Relaxed surfaces of BaMg11Au (C2/m)

Miller indices refer to the conventional cell with roughly a = 5.7 Å, b = 14.9 Å, c = 7.9 Å, beta = 109.2°. A slab's termination, or an adsorbate's site, needn't be the most stable one. Unless it was free, the lattice is the bulk crystal's, which may come from another functional.

A (001) slab (2 Au, 2 Ba and 22 Mg atoms), relaxed in r2SCAN with the first 11 atoms held:
26
Lattice="5.7615 0 0 -2.8808 7.3761 0 0 0 28.8587" pbc="T T F"
Mg 2.914 1.588 11.857
Mg 0.033 5.788 11.857
Ba 0 0 13.572
Mg -1.44 3.688 13.572
Mg 1.44 3.688 13.572
Mg 2.848 1.588 15.287
Mg -0.033 5.788 15.287
Mg 0.07 2.578 16.239
Mg 2.951 4.798 16.239
Au 1.57 0 17.265
Mg 4.45 0 17.265
Mg 1.515 2.903 8.215
Mg -1.366 4.473 8.215
Mg 4.211 1.554 8.462
Mg 1.331 5.822 8.462
Mg 1.443 0 9.447
Au 4.701 0 10.557
Mg -0.016 2.724 10.889
Mg 2.865 4.652 10.889
Mg 3.076 2.546 18.309
Mg 0.195 4.83 18.309
Mg 0.293 1.599 19.207
Mg 3.174 5.777 19.207
Mg -1.193 3.653 20.922
Mg 1.688 3.723 20.922
Ba 3.13 0 21.093

A (001) slab (4 Au, 4 Ba and 44 Mg atoms), relaxed in r2SCAN with the first 22 atoms held:
52
Lattice="5.7615 0 0 0 14.7521 0 0 0 30.5734" pbc="T T F"
Mg 3.069 2.578 12.62
Mg 0.188 4.798 12.62
Mg 0.188 9.954 12.62
Mg 3.069 12.174 12.62
Mg 0.292 1.588 13.572
Mg 3.173 5.788 13.572
Mg 3.173 8.964 13.572
Mg 0.292 13.164 13.572
Ba 3.139 0 15.287
Mg 1.699 3.688 15.287
Mg 4.58 3.688 15.287
Ba 0.259 7.376 15.287
Mg 1.699 11.064 15.287
Mg 4.58 11.064 15.287
Mg 0.225 1.588 17.001
Mg 3.106 5.788 17.001
Mg 3.106 8.964 17.001
Mg 0.225 13.164 17.001
Mg 3.21 2.578 17.954
Mg 0.329 4.798 17.954
Mg 0.329 9.954 17.954
Mg 3.21 12.174 17.954
Ba 2.878 7.353 7.832
Mg 4.278 3.688 8.031
Mg 1.411 3.827 8.016
Mg 2.725 1.555 9.64
Mg 5.754 9.085 9.64
Mg 5.696 5.863 9.664
Mg 2.728 13.05 9.747
Mg 5.751 2.55 10.538
Mg 2.969 9.964 10.541
Mg 2.927 4.845 10.594
Mg 5.702 12.151 10.576
Mg 1.603 7.414 11.565
Au 1.567 14.729 11.63
Mg 4.445 14.74 11.574
Au 4.48 7.427 11.655
Au 4.679 0.051 18.919
Au 1.831 7.353 18.943
Mg 1.795 0.038 19.009
Mg 4.715 7.364 18.999
Mg 0.429 2.588 20.033
Mg 3.458 4.775 19.998
Mg 3.409 9.926 20.036
Mg 0.471 12.221 19.98
Mg 0.67 5.674 20.826
Mg 3.405 1.709 20.934
Mg 0.673 8.931 20.934
Mg 3.464 13.24 20.909
Mg 4.881 11.064 22.542
Mg 1.987 11.203 22.557
Ba 0.52 14.729 22.741

A (110) slab (3 Au, 3 Ba and 33 Mg atoms), relaxed in r2SCAN with the first 13 atoms held:
39
Lattice="7.8383 0 0 0.9637 7.8598 0 0 0 29.6049" pbc="T T F"
Mg 6.211 5.619 12.995
Mg 2.49 2.088 13.295
Mg 1.627 5.244 14.013
Mg 5.248 0.74 14.093
Mg 7.356 2.992 14.053
Au 3.919 6.922 14.053
Mg 4.385 3.896 14.811
Mg 0.663 0.365 15.11
Mg 3.421 0.875 16.592
Mg 6.393 2.055 16.601
Mg 1.526 3.234 16.61
Mg 2.955 5.984 16.601
Ba 6.875 5.984 16.601
Mg 8.036 7.671 8.092
Mg 4.418 3.77 8.516
Mg 3.822 7.141 8.711
Mg 1.59 5.025 8.883
Mg 7.209 2.728 8.968
Au 4.98 1.056 9.293
Mg 6.336 5.696 9.794
Mg 2.433 2.162 9.87
Mg 0.552 3.94 11.479
Mg 4.808 7.85 11.53
Ba 0.971 7.857 11.487
Mg 5.343 2.756 11.565
Mg 3.453 5.084 11.556
Mg 4.287 3.738 18.091
Mg 0.537 0.19 18.384
Mg 7.45 3.41 19.11
Au 1.966 5.01 19.09
Mg 5.346 1.12 19.157
Mg 4.362 6.646 19.159
Mg 2.435 2.014 19.791
Mg 7.435 6.339 20.242
Mg 2.409 6.815 21.319
Mg 7.423 1.32 21.382
Mg 1.074 4.045 21.637
Mg 4.252 0.198 21.763
Ba 4.903 4.059 21.892

A (021) slab (2 Au, 2 Ba and 22 Mg atoms), relaxed in r2SCAN with the first 12 atoms held:
26
Lattice="5.7615 0 0 0.2586 10.4388 0 0 0 24.816" pbc="T T F"
Mg 5.728 5.303 10.323
Mg 1.44 2.606 10.598
Mg 4.321 2.606 10.598
Mg 1.57 7.825 10.598
Au 4.45 7.825 10.598
Mg 3.173 10.348 10.872
Mg 2.951 5.277 11.697
Mg 0.188 6.73 13.147
Mg 3.173 8.103 13.119
Ba 0 0 13.207
Mg 2.848 2.336 13.295
Mg 5.832 3.709 13.267
Ba 2.882 5.162 7.783
Mg 5.76 2.797 7.9
Mg 2.881 1.444 8.088
Mg 5.774 7.531 8.074
Mg 3.023 8.826 8.202
Mg 5.957 10.371 9.297
Mg 3.132 5.227 14.768
Au 1.343 2.502 15.536
Mg 2.876 0.077 15.559
Mg 1.691 7.836 15.823
Mg 4.612 7.812 15.88
Mg 4.26 2.683 15.99
Mg 0.39 5.05 16.107
Mg 0.091 0.216 16.669

A (11-1) slab (3 Au, 3 Ba and 33 Mg atoms), relaxed in r2SCAN with the first 15 atoms held:
39
Lattice="7.9186 0 0 1.1421 7.9445 0 0 0 30.2748" pbc="T T F"
Mg 6.545 5.586 12.395
Mg 2.427 2.159 12.89
Mg 1.586 5.161 13.469
Mg 7.442 2.985 13.592
Mg 4.053 6.957 13.592
Mg 5.379 0.808 13.715
Mg 4.538 3.811 14.294
Mg 0.419 0.383 14.789
Mg 1.422 3.12 16.038
Mg 3.447 0.874 16.136
Au 6.394 1.997 16.087
Mg 3.005 5.969 16.087
Ba 6.965 5.969 16.087
Mg 4.449 3.611 17.385
Mg 0.331 0.183 17.88
Mg 4.524 3.962 8.224
Mg 5.219 0.917 8.521
Mg 3.829 7.105 8.543
Mg 1.615 5.086 8.728
Mg 7.466 2.887 8.765
Mg 6.589 5.759 9.384
Mg 2.511 2.285 9.686
Mg 3.997 0.035 11.08
Au 0.626 3.966 11.109
Mg 3.524 5.03 11.143
Ba 1.16 7.941 11.077
Mg 5.529 2.809 11.195
Mg 5.352 0.987 18.481
Mg 7.351 3.226 18.539
Mg 1.921 4.917 18.619
Mg 4.459 6.653 18.606
Mg 2.451 1.883 19.162
Mg 7.343 6.321 19.907
Au 4.141 0.133 20.738
Mg 2.451 6.92 20.798
Mg 7.097 1.146 20.964
Mg 0.861 3.878 21.235
Ba 4.765 4.037 21.292
Mg 2.24 1.384 22.191

A (010) slab (2 Au, 2 Ba and 22 Mg atoms), relaxed in r2SCAN with the first 11 atoms held:
26
Lattice="5.7615 0 0 -2.6222 7.3867 0 0 0 28.9639" pbc="T T F"
Mg 1.44 0 11.588
Mg 4.321 0 11.588
Mg 0.07 2.667 12.698
Mg 3.069 4.72 12.698
Mg 2.848 1.715 13.688
Mg 0.292 5.672 13.688
Ba 0 0 15.276
Mg -1.311 3.693 15.276
Au 1.57 3.693 15.276
Mg 2.848 1.715 16.864
Mg 0.292 5.672 16.864
Ba 2.881 0 7.777
Mg 1.57 3.693 7.872
Au -1.311 3.693 8.38
Mg 0.016 1.664 9.502
Mg 3.123 5.723 9.502
Mg 2.934 2.62 10.491
Mg 0.205 4.767 10.491
Mg 0.074 2.678 17.817
Mg 3.065 4.709 17.817
Mg 4.323 0.017 18.957
Mg -1.183 7.369 18.957
Mg 2.836 2.614 20
Mg 0.303 4.773 20
Mg -0.052 1.829 20.923
Mg 3.191 5.558 20.923

A (111) slab (6 Au, 6 Ba and 66 Mg atoms), relaxed in r2SCAN:
78
Lattice="11.8005 0 0 5.2663 14.4265 0 0 0 26.8637" pbc="T T F"
Mg 8.627 1.511 8.049
Mg 3.18 2.025 8.049
Mg 3.924 5.567 8.728
Mg 13.21 13.065 8.719
Mg 8.992 13.29 8.664
Mg 12.439 6.003 8.777
Mg 14.198 8.537 9.046
Mg 5.869 1.109 9.109
Ba 8.507 7.154 9.43
Ba 5.282 14.39 9.387
Mg 10.173 3.626 9.529
Mg 7.077 3.749 9.517
Mg 6.885 10.791 9.461
Mg 15.619 11.025 9.545
Mg 10.115 10.647 9.813
Au 4.385 3.346 10.113
Mg 1.527 3.447 10.057
Au 12.875 10.799 10.22
Mg 11.771 8.309 10.776
Mg 3.258 0.966 10.897
Mg 5.201 8.422 10.89
Mg 11.279 13.28 11.007
Mg 8.587 1.235 11.174
Mg 2.624 6.395 11.198
Mg 5.59 5.439 11.516
Mg 11.466 5.337 11.589
Mg 8.22 12.444 11.557
Mg 14.284 12.702 11.671
Mg 5.978 2.304 12.193
Mg 7.719 9.51 12.241
Mg 14.52 9.592 12.214
Mg 5.296 11.694 12.249
Mg 11.093 2.396 12.334
Mg 8.494 4.588 12.322
Mg 9.745 7.296 13.08
Mg 6.413 14.403 13.113
Au 7 7.005 13.343
Ba 2.687 3.518 13.432
Ba 11.22 10.731 13.432
Mg 9.665 14.216 13.39
Au 10.174 0.031 13.52
Mg 12.775 7.246 13.473
Mg 4.227 7.059 13.751
Mg 12.696 14.167 13.783
Mg 8.68 2.448 14.542
Mg 6.081 4.64 14.53
Mg 5.343 9.768 14.614
Mg 14.721 11.952 14.622
Mg 11.196 4.732 14.671
Mg 7.92 11.87 14.65
Mg 8.157 8.76 15.193
Mg 11.584 1.597 15.348
Mg 5.708 1.699 15.275
Mg 14.22 9.019 15.307
Mg 2.75 0.641 15.666
Mg 8.587 5.8 15.69
Mg 11.162 8.182 15.857
Mg 13.916 6.07 15.967
Mg 5.439 13.04 15.974
Mg 10.669 13.153 16.087
Au 9.566 10.663 16.643
Mg 3.846 3.589 16.807
Au 12.789 3.69 16.751
Mg 12.326 10.815 17.05
Mg 10.097 3.287 17.347
Mg 7.002 3.41 17.335
Mg 6.822 10.437 17.318
Mg 15.556 10.671 17.403
Ba 13.933 14.309 17.433
Ba 5.358 7.073 17.477
Mg 11.305 5.927 17.754
Mg 8.242 12.926 17.818
Mg 4.735 1.032 18.087
Mg 1.449 1.469 18.136
Mg 9.23 8.397 18.145
Mg 13.448 8.172 18.2
Mg 2.194 5.011 18.814
Mg 8.548 5.525 18.815

A (011) slab (8 Au, 8 Ba and 88 Mg atoms), relaxed in r2SCAN:
104
Lattice="5.7615 0 0 0.5171 32.9962 0 0 0 29.0099" pbc="T T F"
Mg 1.428 3.563 7.949
Mg 4.333 3.426 8.001
Mg 5.653 6.201 8.449
Mg 0.511 29.187 8.543
Mg 3.058 12.757 8.563
Mg 5.953 14.083 8.721
Mg 3.396 30.464 8.702
Mg 4.626 21.466 9.158
Mg 1.793 8.405 9.319
Mg 5.916 10.994 9.316
Ba 3.062 16.516 9.328
Mg 3.446 27.409 9.327
Ba 6.273 32.956 9.266
Mg 5.012 24.509 9.443
Mg 1.614 22.333 9.579
Mg 2.941 5.62 9.696
Au 4.742 8.395 9.862
Au 2.335 24.93 10.119
Mg 2.822 2.212 10.312
Mg 5.893 18.858 10.32
Mg 3.216 10.582 10.723
Mg 0.623 26.996 10.657
Mg 0.058 3.47 10.778
Mg 3.083 19.86 10.991
Mg 4.584 13.233 11.311
Mg 1.695 13.258 11.285
Mg 2.009 29.669 11.307
Mg 4.887 29.706 11.281
Mg 0.264 6.428 11.546
Mg 5.911 15.909 11.645
Mg 3.361 32.339 11.684
Mg 3.523 22.887 11.807
Mg 3.187 7.733 12.001
Mg 0.628 24.214 12.158
Mg 0.401 21.073 12.437
Mg 3.019 4.419 12.518
Au 1.538 1.637 12.79
Mg 4.418 1.631 12.77
Au 4.552 18.105 12.811
Ba 0.301 9.922 12.865
Mg 1.633 18.179 12.873
Ba 3.474 26.426 12.898
Mg 0.598 31.904 13.043
Mg 3.142 15.445 13.059
Mg 3.177 12.105 13.717
Mg 0.539 28.592 13.746
Mg 0.24 3.952 13.855
Mg 3.413 20.452 13.957
Mg 0.427 13.413 14.143
Mg 3.528 29.894 14.162
Mg 1.667 6.601 14.408
Mg 4.556 6.596 14.414
Mg 1.981 23.112 14.596
Mg 4.871 23.107 14.602
Mg 3.527 32.81 14.848
Mg 0.348 16.295 14.867
Mg 3.124 9.256 15.053
Mg 0.536 25.756 15.155
Mg 0.236 1.116 15.264
Mg 3.36 17.603 15.293
Mg 3.395 14.263 15.951
Mg 0.695 30.801 15.967
Ba 3.063 3.283 16.112
Mg 4.904 11.529 16.137
Ba 0.474 19.786 16.145
Au 1.985 11.603 16.199
Mg 2.119 28.077 16.24
Au 4.999 28.071 16.22
Mg 3.519 25.289 16.491
Mg 0.374 8.635 16.573
Mg 0.147 5.494 16.851
Mg 3.35 21.975 17.009
Mg 3.015 6.821 17.203
Mg 3.693 30.366 17.326
Mg 0.626 13.799 17.365
Mg 0.512 23.28 17.464
Mg 1.65 0.002 17.729
Mg 4.528 0.039 17.703
Mg 4.842 16.45 17.725
Mg 1.953 16.475 17.699
Mg 3.454 9.848 18.019
Mg 0.718 26.238 18.232
Mg 3.321 19.126 18.286
Mg 0.153 2.712 18.353
Mg 0.644 10.85 18.69
Mg 3.715 27.496 18.698
Au 4.202 4.778 18.891
Au 1.795 21.313 19.148
Mg 3.597 24.088 19.314
Mg 4.923 7.375 19.431
Mg 1.525 5.199 19.567
Mg 3.091 2.299 19.683
Ba 3.476 13.192 19.682
Mg 0.621 18.714 19.694
Mg 4.744 21.303 19.691
Ba 0.781 29.749 19.744
Mg 1.911 8.242 19.852
Mg 0.584 15.625 20.289
Mg 3.658 32.241 20.308
Mg 3.479 16.951 20.447
Mg 0.265 0.521 20.466
Mg 0.884 23.507 20.561
Mg 2.204 26.282 21.009
Mg 5.11 26.145 21.061

A (131) slab (4 Au, 4 Ba and 44 Mg atoms), relaxed in r2SCAN with the first 22 atoms held:
52
Lattice="10.442 0 0 5.0177 9.9836 0 0 0 27.8175" pbc="T T F"
Mg 5.322 3.87 11.923
Mg 5.228 6.954 12.203
Mg 9.013 0.214 12.35
Mg 1.594 0.114 12.429
Ba 5.303 0.164 12.39
Mg 2.591 5.156 12.39
Au 7.812 5.156 12.39
Mg 10.396 3.357 12.576
Mg 10.302 6.441 12.856
Mg 2.898 2.495 13.922
Mg 7.566 2.742 13.868
Mg 7.741 7.61 13.895
Mg 12.962 7.61 13.895
Mg 5.179 8.78 14.934
Mg 10.509 1.88 15.215
Au 2.652 0.082 15.401
Mg 7.873 0.082 15.401
Mg 11.893 5.024 15.441
Ba 5.16 5.074 15.401
Mg 8.87 5.124 15.361
Mg 10.254 8.267 15.587
Mg 5.141 1.368 15.867
Mg 7.808 2.136 8.03
Mg 10.808 9.519 8.912
Mg 5.045 2.577 9.115
Ba 10.46 5.244 9.233
Mg 2.811 0.186 9.321
Mg 6.753 5.225 9.571
Mg 3.802 5.442 9.633
Mg 5.089 8.484 9.572
Mg 10.521 1.524 9.745
Au 8.241 0.142 9.751
Mg 2.55 2.728 10.811
Mg 12.651 7.735 10.791
Mg 7.899 2.722 10.887
Mg 8.074 7.6 10.854
Mg 2.591 2.531 16.908
Mg 13.32 7.499 16.893
Mg 7.347 7.65 16.882
Mg 7.933 2.492 16.958
Mg 10.468 3.749 17.991
Au 12.779 5.16 18.122
Mg 10.246 6.755 18.203
Mg 3.644 0.033 18.294
Mg 11.653 9.723 18.252
Mg 7.705 4.947 18.48
Mg 5.397 2.759 18.577
Ba 10.378 0.037 18.655
Mg 4.909 5.94 19.004
Mg 2.703 3.161 19.8
Mg 12.79 7.269 19.843
Mg 7.551 7.578 19.865

A (041) slab (8 Au, 8 Ba and 88 Mg atoms), relaxed in r2SCAN:
104
Lattice="5.7615 0 0 1.0343 33.0248 0 0 0 28.9985" pbc="T T F"
Mg 5.392 32.929 7.898
Mg 3.747 30.408 8.369
Au 2.493 32.793 8.427
Mg 0.752 23.338 8.726
Mg 2.923 7.056 8.752
Mg 5.669 5.736 8.925
Mg 3.492 22.042 8.916
Mg 5.409 14.377 9.042
Ba 2.789 3.28 9.206
Mg 5.167 27.877 9.337
Ba 0.631 19.636 9.392
Mg 3.638 25.03 9.385
Mg 2.326 27.89 9.399
Mg 5.765 8.688 9.498
Mg 4.27 11.609 9.551
Mg 6.693 30.718 9.565
Mg 1.344 11.503 9.679
Mg 2.586 14.211 9.874
Mg 5.768 1.148 10.193
Mg 3.609 17.177 10.223
Mg 0.842 25.594 10.747
Mg 3.946 32.803 10.701
Mg 3.018 9.21 10.884
Mg 0.71 16.302 11.007
Mg 1.471 6.65 11.315
Au 4.363 6.682 11.349
Mg 5.018 23.045 11.281
Au 2.15 23.074 11.336
Mg 5.694 4.151 11.622
Mg 3.823 29.891 11.591
Mg 3.468 20.555 11.653
Mg 6.011 13.423 11.999
Mg 6.565 28.594 12.01
Mg 3.014 12.118 12.342
Mg 6.754 31.78 12.482
Mg 3.374 15.218 12.709
Mg 1.495 1.72 12.762
Mg 4.374 1.699 12.788
Mg 4.956 18.169 12.828
Ba 3.677 26.362 12.788
Mg 2.094 18.153 12.901
Mg 2.948 4.564 12.98
Ba 5.924 9.884 12.983
Mg 0.729 21.021 13.021
Mg 0.783 24.167 13.548
Mg 3.067 7.672 13.622
Mg 4.008 32.233 13.862
Mg 5.838 6.358 14.022
Mg 3.536 22.867 13.985
Mg 0.571 15.693 14.132
Mg 2.419 29.719 14.307
Au 5.293 29.756 14.283
Au 1.761 13.173 14.715
Mg 4.635 13.209 14.691
Mg 6.484 27.235 14.866
Mg 0.182 3.546 14.976
Mg 3.518 20.061 15.013
Mg 3.047 10.696 15.137
Mg 2.953 2.232 15.376
Mg 6.272 18.761 15.451
Ba 0.097 0.02 16.015
Mg 3.072 5.34 16.018
Mg 6.325 21.908 15.978
Mg 4.96 24.775 16.097
Mg 1.646 8.205 16.21
Mg 4.525 8.184 16.237
Ba 3.377 16.567 16.211
Mg 2.098 24.759 16.171
Mg 3.68 27.711 16.289
Mg 6.062 11.149 16.517
Mg 4.04 30.81 16.656
Mg 0.49 14.334 16.989
Mg 1.044 29.505 16.999
Mg 3.586 22.374 17.345
Mg 0.326 5.753 17.376
Mg 3.231 13.038 17.407
Au 1.657 3.221 17.65
Mg 4.55 3.254 17.683
Mg 2.037 19.883 17.717
Au 4.905 19.855 17.663
Mg 6.345 26.627 17.992
Mg 3.002 0.694 18.114
Mg 3.108 10.126 18.298
Mg 6.212 17.334 18.252
Mg 6.014 8.756 18.805
Mg 3.446 25.752 18.775
Mg 4.468 28.717 19.124
Mg 5.71 31.425 19.319
Mg 6.123 12.21 19.433
Mg 2.784 31.319 19.447
Mg 0.255 1.216 19.501
Mg 4.728 15.039 19.599
Mg 3.417 17.898 19.614
Ba 6.423 23.293 19.607
Mg 1.888 15.052 19.661
Ba 3.231 6.624 19.793
Mg 1.646 28.551 19.957
Mg 0.351 4.167 20.074
Mg 3.563 20.887 20.083
Mg 3.097 2.848 20.247
Mg 6.302 19.591 20.273
Au 4.561 10.136 20.572
Mg 3.307 12.521 20.63
Mg 1.662 10 21.1

A (20-1) slab (4 Au, 4 Ba and 44 Mg atoms), relaxed in r2SCAN with the first 22 atoms held:
52
Lattice="10.442 0 0 -0.0215 10.442 0 0 0 27.316" pbc="T T F"
Mg 5.443 2.745 12.125
Mg 7.687 4.993 12.125
Mg 0.075 3.567 12.242
Mg 0.188 6.59 12.195
Mg 3.831 10.24 12.195
Ba 0.121 10.3 12.219
Mg 6.854 10.359 12.242
Mg 3.019 5.164 12.312
Mg 5.263 7.412 12.312
Mg 2.783 2.433 13.658
Mg 8.005 2.433 13.658
Au 2.773 7.654 13.658
Mg 7.994 7.654 13.658
Mg 0.283 7.895 15.004
Mg 2.527 10.143 15.004
Mg 5.492 1.298 15.074
Mg 9.134 4.948 15.074
Ba 5.424 5.007 15.098
Mg 1.715 5.067 15.121
Mg 5.357 8.717 15.121
Mg 0.124 2.12 15.191
Mg 8.301 10.314 15.191
Mg 7.748 2.688 8.169
Ba 5.239 5.192 9.175
Mg 0.086 8.011 9.292
Mg 2.41 10.339 9.292
Mg 0.065 2.214 9.393
Mg 8.207 10.373 9.393
Mg 5.401 1.385 9.513
Mg 9.047 5.039 9.513
Mg 1.493 5.118 9.676
Mg 5.306 8.939 9.676
Mg 2.789 2.547 10.617
Mg 7.879 7.648 10.617
Mg 2.71 7.716 10.743
Au 8.033 2.404 10.88
Mg 2.925 7.502 16.329
Mg 2.857 2.392 16.572
Au 8.073 2.364 16.591
Mg 8.034 7.581 16.572
Mg 0.146 3.495 17.794
Mg 6.926 10.289 17.794
Mg 5.628 2.605 17.948
Mg 7.827 4.809 17.948
Mg 0.275 6.511 17.913
Mg 3.911 10.153 17.913
Mg 3.086 5.056 18.228
Mg 5.371 7.346 18.228
Ba 0.21 10.211 18.205
Au 2.659 7.767 18.822
Mg 2.823 2.252 19.464
Mg 8.174 7.614 19.464
